Relaxed structures: amorphous Al58Hf23Ti19 oxide

A learned potential made each cell by melting and quenching, and DFT then relaxed it at 0 K.

A cell of the glass, with its volume free (Al22Hf9O65Ti7), relaxed in r2SCAN+rVV10:
103
Lattice="10.4275 0 0 0 10.4275 0 0 0 10.4275" pbc="T T T"
O 8.625 1.669 0.153
Ti 10.32 0.813 0.298
Al 8.261 3.513 0.433
O 1.793 4 0.398
O 4.081 9.388 0.416
O 3.91 2.77 0.613
Hf 0.198 5.21 0.613
O 7.935 5.461 0.716
O 9.218 9.694 0.699
Al 7.715 0.284 0.925
Hf 4.346 7.405 1.221
O 9.87 7.273 1.316
Al 2.593 9.824 1.256
O 6.731 2.836 1.414
O 0.731 1.866 1.515
Al 2.434 2.511 1.462
O 9.553 3.832 1.744
O 2.298 8.17 1.764
O 2.873 0.847 2.206
O 6.565 0.187 2.316
O 1.266 5.75 2.298
Ti 8.318 6.744 2.336
O 6.396 7.066 2.25
O 4.235 5.892 2.677
Al 0.858 7.555 2.73
O 8.883 1.179 2.753
Al 10.123 2.508 2.836
O 8.109 8.6 3.047
O 4.543 8.73 3.007
Hf 6.566 1.993 3.249
O 2.534 3.187 3.166
O 0.398 9.352 3.266
Al 9.161 9.951 3.364
Hf 2.624 5.151 3.619
O 7.878 5.535 3.641
Ti 6.319 8.791 3.646
Ti 5.952 5.799 3.687
O 9.893 6.86 3.728
Al 2.957 1.483 3.918
O 4.747 1.812 4.139
O 5.91 3.968 4.093
O 2.226 7.337 4.18
O 0.818 1.514 4.275
O 9.758 3.478 4.321
Al 3.472 8.614 4.363
O 2.745 10.231 4.638
O 5.883 7.212 4.748
O 7.611 1.964 5
Hf 9.57 5.367 5
O 6.441 9.952 4.958
Ti 0.922 10.147 4.972
O 9.24 10.365 5.114
O 1.276 5.228 5.229
Al 4.768 3.275 5.315
O 3.734 4.761 5.371
Hf 9.608 1.994 5.695
O 0.478 8.586 5.904
O 3.226 2.41 6.075
O 3.574 8.25 6.069
Hf 1.741 7.136 6.236
O 8.169 4.869 6.397
Hf 6.623 0.891 6.453
O 8.252 7.863 6.471
O 0.44 0.459 6.758
O 4.749 0.456 6.752
O 5.777 2.941 6.82
Hf 2.254 4.054 6.779
O 10.216 6.27 6.863
Ti 9.294 9.372 6.93
O 0.408 3.225 6.957
O 8.452 2.435 7.427
Al 3.816 9.406 7.398
Ti 8.504 6.479 7.542
Al 7.168 3.872 7.62
O 7.84 10.229 7.551
O 2.354 5.867 7.731
Al 3.985 1.832 7.77
O 2.241 8.471 8.132
O 6.881 5.641 8.211
O 2.955 0.404 8.287
Al 9.909 2.804 8.434
O 3.275 3.442 8.448
O 5.208 9.023 8.424
Al 1.28 10.268 8.513
O 10.184 9.234 8.585
O 0.412 1.461 9.082
Al 2.134 6.99 9.099
O 5.206 1.548 9.205
O 8.265 7.64 9.178
Al 6.654 8.395 9.255
O 7.068 3.525 9.439
O 9.633 4.076 9.571
O 0.482 6.806 9.647
Al 5.047 10.303 9.711
Al 6.564 5.58 9.959
Al 3.396 4.35 10.078
Al 9.756 8.203 10.085
O 5.823 7.201 10.235
O 6.711 9.893 10.193
O 5.117 4.675 10.306
O 3.164 6.284 10.313
Al 5.585 2.918 10.397
O 1.364 10.04 10.422

A cell of the glass, with its volume free (Al22Hf8O63Ti7), relaxed in r2SCAN+rVV10:
100
Lattice="10.3013 0 0 0 10.3013 0 0 0 10.3013" pbc="T T T"
O 2.934 1.55 0.228
O 2.579 4.391 0.236
Ti 5.941 6.964 0.227
Ti 6.986 2.645 0.334
O 8.344 1.443 0.421
Al 0.517 7.891 0.378
O 7.6 8.165 0.353
O 2.114 7.077 0.655
O 1.671 9.45 0.706
O 7.831 4.035 1.072
Al 4.324 1.238 1.259
Al 3.212 5.669 1.38
Al 9.646 3.43 1.502
O 5.728 2.338 1.612
O 0.961 2.55 1.601
Al 2.98 8.529 1.551
O 9.924 8.187 1.934
O 6.652 6.43 1.977
O 4.074 9.936 2.003
O 3.948 7.177 2.25
Hf 7.796 8.416 2.335
O 9.847 4.998 2.399
O 6.707 10.131 2.377
O 4.544 4.85 2.573
O 3.518 2.193 2.687
O 2.061 5.534 2.853
O 9.002 2.724 2.967
Al 1.817 2.166 3.084
Hf 7.913 5.007 3.147
O 8.971 10.195 3.139
Al 4.952 3.213 3.195
Al 5.255 6.44 3.207
O 2.066 8.52 3.285
Ti 0.214 9.326 3.276
Hf 7.591 1.452 3.447
Al 5.212 9.859 3.409
O 6.716 3.487 3.644
O 5.896 8.182 3.656
O 1.33 0.589 3.793
Al 0.62 4.923 3.812
O 8.35 6.989 3.794
O 5.606 1.269 4.03
Ti 2.559 6.901 3.964
O 1.402 3.394 4.274
O 6.202 5.81 4.634
O 10.017 8.542 4.873
O 4.131 9.919 4.917
O 4.504 3.305 5.033
O 9.227 4.922 5
O 1.061 6.277 5.016
O 4.047 6.947 4.951
Al 2.452 0.041 5.054
O 8.16 1.589 5.406
Al 9.137 6.829 5.394
Al 4.615 1.502 5.48
O 6.927 9.565 5.547
Al 5.458 4.589 5.68
Hf 5.985 7.769 5.708
O 2.842 1.581 5.844
Al 2.038 3.17 5.967
Hf 8.93 3.253 6.393
O 6.916 3.942 6.447
O 2.629 4.75 6.448
O 1.887 9.268 6.362
Al 0.179 8.882 6.512
O 7.733 7.176 6.588
O 0.477 2.914 6.717
Ti 7.429 0.433 6.765
Al 1.414 6.059 6.833
O 5.546 1.307 7.026
O 10.197 7.19 7.037
O 9.234 9.842 7.242
O 5.125 5.386 7.281
O 5.014 8.545 7.331
Al 3.249 8.607 7.389
O 2.681 7.016 7.671
O 8.297 1.894 7.902
O 8.717 4.678 7.993
Ti 6.807 4.831 8.065
O 3.497 3.094 8.383
O 1.232 5.116 8.386
Al 4.948 2.15 8.497
Hf 3.338 5.114 8.524
O 7.127 9.662 8.48
O 3.349 9.842 8.636
Hf 8.417 7.901 8.675
Al 5.303 9.608 8.93
O 6.941 6.45 9.015
Hf 9.305 0.681 9.126
O 0.887 1.269 9.138
O 6.163 3.395 9.072
Al 9.997 5.083 9.153
O 9.923 9.073 9.52
Al 2.162 0.196 9.722
O 5.307 0.966 9.78
O 9.714 6.658 9.815
O 10.145 3.628 10.097
O 4.546 5.784 10.13
Ti 1.67 2.91 10.177
O 4.989 8.432 10.225

A cell of the glass, with its volume free (Al22Hf9O65Ti7), relaxed in r2SCAN+rVV10:
103
Lattice="10.4367 0 0 0 10.4367 0 0 0 10.4367" pbc="T T T"
Hf 9.792 1.57 0.032
Al 10.051 8.121 0.408
Al 7.634 9.39 0.439
O 7.956 0.773 0.522
Hf 6.509 3.927 0.49
O 5.428 1.946 0.638
O 5.513 5.679 0.723
Al 7.106 6.813 0.955
O 0.168 6.421 1.057
O 1.091 8.933 1.081
Ti 9.46 4.827 1.229
O 2.65 6.273 1.167
O 8.496 8.043 1.326
O 4.027 8.373 1.294
O 9.965 2.954 1.499
O 3.428 0.397 1.578
Al 4.349 6.628 1.747
O 6.388 9.857 1.781
O 10.277 0.515 1.917
Al 4.179 1.938 1.932
Al 6.899 1.128 1.998
O 7.849 5.366 2.034
O 6.981 2.937 2.226
O 3.749 3.562 2.326
O 6.093 7.212 2.532
Ti 4.702 9.574 2.491
Hf 1.516 6.214 2.827
O 10.321 4.944 2.926
Ti 0.84 9.721 2.894
Al 9.854 1.887 2.954
O 5.236 1.213 3.244
O 8.147 1.006 3.347
O 3.604 6.162 3.33
O 1.219 7.976 3.578
O 2.111 0.025 3.838
O 0.978 2.3 3.777
Ti 3.786 4.39 3.947
Ti 6.862 6.32 3.941
O 5.708 4.705 3.978
O 9.176 2.959 4.235
Hf 7.238 3.288 4.193
O 4.519 9.022 4.163
Al 0.279 3.865 4.311
O 1.862 4.746 4.342
O 10.019 9.594 4.401
Al 8.534 0.03 4.75
O 3.516 2.665 4.8
Al 2.104 1.459 4.92
O 8.009 5.045 4.897
Al 4.833 1.47 4.996
O 8.055 7.49 5.021
Al 0.606 8.274 5.325
O 0.265 6.482 5.409
O 5.777 6.911 5.392
O 6.959 9.958 5.407
O 6.34 2.162 5.63
Al 3.768 9.209 5.749
Al 9.037 6.153 5.826
O 3.655 0.521 5.888
Al 6.691 8.318 6.012
O 0.017 4.026 6.103
O 3.528 5.217 6.069
O 2.268 8.408 6.121
O 8.784 0.964 6.305
O 0.993 1.474 6.317
Ti 1.657 5.109 6.393
Al 5.094 5.82 6.506
Al 9.815 2.392 6.789
O 5.692 4.238 6.81
O 10.38 8.618 6.966
O 5.061 8.755 6.95
Al 7.439 0.105 7.085
Al 6.645 2.914 7.42
O 8.331 3.45 7.46
O 2.103 3.608 7.455
O 7.618 8.81 7.533
O 8.83 6.334 7.599
O 1.709 6.317 7.733
Al 1.55 8.251 7.846
O 6.518 1.175 8.097
Hf 1.798 1.513 8.195
Hf 3.956 4.085 8.198
O 4.878 6.254 8.188
Al 9.205 8.157 8.196
O 1.973 9.947 8.391
O 10.223 2.01 8.516
O 3.763 2.037 8.557
Ti 8.851 4.781 8.799
Hf 4.938 8.146 8.901
O 5.835 3.358 9.081
O 0.293 7.62 9.239
Al 5.197 1.348 9.348
O 2.922 7.89 9.324
O 0.011 4.745 9.645
O 4.565 10.109 9.554
O 9.058 9.288 9.685
O 3.011 4.624 9.751
Hf 1.668 6.057 9.862
O 7.951 5.764 10.073
O 1.427 1.106 10.227
O 8.36 3.402 10.223
O 6.506 8.112 10.171
Hf 2.619 9.775 10.413

A cell of the glass, with its volume free (Al22Hf9O65Ti7), relaxed in r2SCAN+rVV10:
103
Lattice="10.5135 0 0 0 10.5135 0 0 0 10.5135" pbc="T T T"
Hf 8.214 3.016 0.126
Al 4.444 7.037 0.194
O 2.574 6.166 0.261
O 6.065 7.855 0.338
Al 10.29 8.411 0.397
O 7.886 0.964 0.481
O 8.43 8.542 0.519
O 3.629 8.608 0.495
Al 9.523 0.524 0.893
O 3.266 0.542 0.985
O 10.276 2.141 0.985
O 3.331 3.337 1.076
O 10.25 6.875 1.362
O 0.909 4.698 1.543
O 1.116 9.071 1.523
Ti 2.937 5.099 1.619
O 4.717 5.895 1.638
Al 7.065 8.421 1.667
O 5.309 1.908 1.89
Al 2.853 9.471 1.863
O 8.494 3.609 2.092
Ti 10.409 3.21 2.46
O 9.546 10.438 2.532
Hf 3.331 1.942 2.712
O 2.314 6.314 2.926
Ti 0.444 6.511 2.937
O 7.11 7.16 2.897
O 6.586 9.566 2.903
Al 5.983 0.714 3.016
Al 5.911 5.859 2.952
Al 0.582 9.802 3.111
O 2.123 0.219 3.198
O 1.6 3.045 3.358
O 3.552 8.764 3.391
O 6.395 4.311 3.636
Al 7.824 3.186 3.695
O 7.353 1.463 3.787
O 9.925 5.269 3.793
O 4.479 0.747 3.935
O 9.721 2.271 3.885
O 0.453 8.132 3.861
O 3.838 3.671 4.024
Al 8.885 0.559 4.227
O 4.921 6.292 4.381
Al 7.228 8.316 4.401
Hf 3.053 7.27 4.631
O 8.582 9.322 4.767
Al 3.169 10.352 4.814
O 0.172 10.498 4.804
Al 2.267 3.801 4.896
Al 5.239 4.162 5.044
O 2.084 5.59 5.286
O 8.13 3.716 5.395
O 7.484 6.617 5.351
Al 10.178 8.915 5.524
O 2.45 1.444 5.586
Hf 9.101 5.473 5.598
O 2.209 8.935 5.661
O 6.174 8.608 5.843
O 5.609 2.655 5.902
O 0.607 3.714 5.943
O 8.841 1.219 6.047
Hf 0.379 1.707 5.971
Al 5.739 6.824 5.958
O 10.043 7.242 6
O 4.124 10.276 6.449
O 4.083 7.354 6.458
O 3.077 3.669 6.648
O 5.553 5.177 6.609
Hf 7.45 2.369 6.884
Hf 4.061 1.855 7.043
Al 5.767 9.666 7.232
Hf 1.673 4.963 7.285
Ti 3.022 8.584 7.358
O 10.41 9.188 7.37
O 6.131 0.875 7.567
O 10.03 5.513 7.559
O 1.836 7.018 7.635
Al 0.093 7.423 7.704
O 0.595 1.375 7.841
O 7.635 4.187 7.921
O 4.946 3.262 8.485
Ti 5.816 4.861 8.467
O 4.6 8.967 8.475
O 7.22 9.397 8.553
Al 0.551 10.333 8.562
Al 8.705 5.321 8.684
O 8.128 1.907 8.791
O 7.506 6.548 8.788
O 2.18 9.614 8.764
O 3.492 1.358 8.967
O 1.41 4.516 9.201
Al 7.117 0.516 9.29
O 4.777 6.044 9.269
O 10.466 7.264 9.495
Al 7.34 8.04 9.634
Ti 3.79 10.148 9.802
O 5.525 0.479 10.115
O 9.38 4.649 10.136
O 10.256 10.088 10.108
Hf 4.733 2.379 10.426
O 6.38 3.674 10.443
Ti 0.622 5.554 10.404

A cell of the glass, with its volume free (Al22Hf8O65Ti8), relaxed in r2SCAN+rVV10:
103
Lattice="10.3482 0 0 0 10.3482 0 0 0 10.3482" pbc="T T T"
Al 1.744 3.002 0.041
O 8.948 1.785 0.121
O 10.005 9.418 0.119
O 4.707 5.574 0.204
O 3.407 3.328 0.414
O 6.153 1.066 0.602
O 1.082 1.43 0.659
Al 4.493 1.833 0.785
O 8.432 5.218 0.752
O 6.312 7.394 0.753
Hf 4.224 7.494 0.847
O 2.379 9.233 0.792
O 0.647 4.029 0.917
Al 7.079 4.135 1.479
O 7.499 9.501 1.523
Al 4.028 4.53 1.579
Hf 10.163 5.826 1.727
Al 9.303 9.16 1.71
Hf 9.856 2.511 1.909
O 5.316 3.235 1.907
Al 1.909 0.172 2.113
O 3.713 0.968 2.137
Al 7.221 1.025 2.102
O 8.904 7.459 2.237
O 7.841 2.757 2.255
O 3.567 6.116 2.316
O 5.029 8.514 2.539
O 8.955 0.634 2.613
O 6.636 5.407 2.72
O 0.416 9.388 2.722
Hf 6.899 7.595 2.779
O 1.159 6.614 3.035
O 0.991 1.627 3.141
O 3.231 3.749 3.085
O 9.882 4.259 3.139
Al 4.382 9.966 3.318
O 5.965 0.771 3.383
O 2.673 9.499 3.441
Ti 4.566 2.462 3.578
Al 1.52 8.216 3.847
Hf 2.626 5.491 4.113
O 7.754 9.119 4.113
Hf 9.517 10.141 4.403
O 5.827 3.169 4.602
Ti 6.335 4.949 4.561
O 6.308 6.946 4.616
O 3.316 1.57 4.659
Al 1.631 2.117 4.709
Al 9.9 4.512 4.852
O 0.094 8.421 4.908
O 1.453 3.871 5.12
O 8.128 4.731 5.142
O 4.325 5.146 5.091
O 2.596 7.32 5.078
O 4.862 9.877 5.103
Al 6.635 10.108 5.107
O 7.968 0.98 5.495
O 0.336 1.097 5.639
O 0.143 5.887 5.791
O 2.158 9.653 6.149
Ti 3.685 0.335 6.344
Al 6.413 7.251 6.346
Al 9.892 7.48 6.305
O 9.77 3.503 6.399
O 6.297 5.251 6.525
O 6.663 9.019 6.6
Ti 8.981 1.875 6.782
Al 4.421 5.311 6.846
O 8.219 7.001 6.763
O 9.296 9.402 6.788
O 3.075 1.852 7.044
Ti 8.088 4.855 7.146
Hf 2.896 7.798 7.13
O 2.626 5.68 7.166
O 4.804 7.048 7.166
Ti 0.683 9.996 7.212
Hf 0.986 4.608 7.365
O 0.786 7.956 7.558
O 7.838 2.909 7.763
Al 7.928 8.97 7.805
O 3.931 9.573 7.782
O 10.013 1.123 8.116
O 4.54 4.175 8.192
O 9.656 5.308 8.309
O 5.504 1.842 8.383
Al 3.761 2.55 8.487
O 1.812 3.324 8.67
O 7.209 5.531 8.725
O 1.462 9.993 8.897
O 7.459 10.319 8.894
Ti 6.962 1.85 9.314
Al 5.721 4.821 9.336
O 2.792 7.731 9.336
O 7.987 7.939 9.26
Al 3.285 9.795 9.498
Al 8.681 6.247 9.597
O 3.53 1.205 9.733
Al 10.23 0.712 9.848
Al 1.121 8.342 9.946
O 4.876 9.167 10.125
O 6.562 3.537 10.181
O 0.123 6.856 10.341
Ti 6.691 9.101 10.267

A cell of the glass, with its volume free (Al22Hf9O65Ti7), relaxed in r2SCAN+rVV10:
103
Lattice="10.4383 0 0 0 10.4383 0 0 0 10.4383" pbc="T T T"
O 2.14 5.254 0.288
O 7.023 6.098 0.27
Al 8.025 4.633 0.462
O 3.186 1.088 0.646
O 0.412 2.647 0.638
O 9.798 5.066 0.586
Al 1.887 10.348 0.632
O 8.766 8.371 0.693
Ti 4.677 1.96 0.77
O 4.274 3.845 1.084
O 6.113 8.736 1.065
Al 5.578 7.013 1.199
O 1.134 8.446 1.2
O 6 1.222 1.763
O 8.917 1.539 1.95
O 7.424 3.787 1.904
O 3.629 7.207 1.859
O 1.178 0.447 2.28
Al 10.139 5.327 2.282
Al 0.132 2.052 2.431
Al 8.375 7.86 2.401
Al 4.514 4.699 2.595
O 5.769 5.932 2.598
Al 6.047 9.87 2.614
Al 7.384 2.028 2.722
Al 0.648 9.254 2.712
O 8.603 6.114 2.775
O 0.093 3.785 3.031
O 4.377 9.735 3.007
O 1.001 6.106 3.185
O 9.488 8.934 3.273
O 7.054 8.474 3.385
Ti 7.168 4.834 3.512
Ti 2.793 7.047 3.465
O 5.46 3.652 3.638
O 7.158 0.495 3.71
O 3.245 5.146 3.73
O 1.53 8.382 3.936
O 10.342 1.515 4.173
O 7.888 3.079 4.151
O 2.298 2.812 4.361
Hf 1.287 4.604 4.573
Al 4.07 9.934 4.658
O 3.775 7.765 4.846
Hf 8.216 9.601 4.818
O 4.413 1.284 5.023
Al 1.458 1.375 4.974
Hf 4.202 3.215 5.193
O 7.278 5.396 5.248
O 2.354 10.323 5.247
Hf 9.128 2.522 5.567
Al 1.36 8.891 5.608
O 10.12 4.338 5.8
O 5.388 9.687 5.827
O 10.18 9.469 5.855
O 4.684 5.041 6.031
O 1.959 5.918 6.007
O 8.458 0.751 6.131
O 7.63 8.501 6.417
O 0.663 1.839 6.526
Al 5.137 0.892 6.631
O 5.719 2.67 6.728
Hf 3.84 6.88 6.686
O 2.947 3.199 6.823
Ti 6.367 4.917 6.779
O 9.924 6.74 6.952
O 8.04 3.592 7.131
O 2.042 8.197 7.076
Al 9.278 4.948 7.331
O 5.796 6.745 7.268
Al 6.073 8.937 7.346
Ti 9.993 0.088 7.476
O 3.622 0.762 7.673
Ti 1.093 6.378 7.749
Al 8.519 7.667 7.681
Ti 2.171 1.987 7.823
O 4.347 8.563 7.837
O 6.315 0.316 7.853
O 1.316 0.095 8.051
O 7.959 5.955 8.1
Al 2.903 9.573 8.149
O 9.155 1.482 8.342
Hf 6.969 2.159 8.432
O 2.958 6.004 8.42
O 0.257 4.759 8.468
O 9.42 8.99 8.53
O 5.732 4.676 8.658
O 6.946 8.189 8.879
Al 6.34 6.399 9.048
O 2.251 3.148 9.291
O 0.826 7.336 9.371
O 5.156 2.415 9.528
Hf 3.879 4.4 9.543
O 8.062 3.19 9.877
O 2.773 9.222 9.896
O 7.565 0.436 10.139
O 4.664 6.546 10.137
Al 0.809 4.167 10.159
Al 10.285 8.645 10.16
Al 7.343 9.169 10.294
O 0.209 10.403 10.35
Hf 9.262 1.485 10.4
Hf 2.648 7.216 10.433
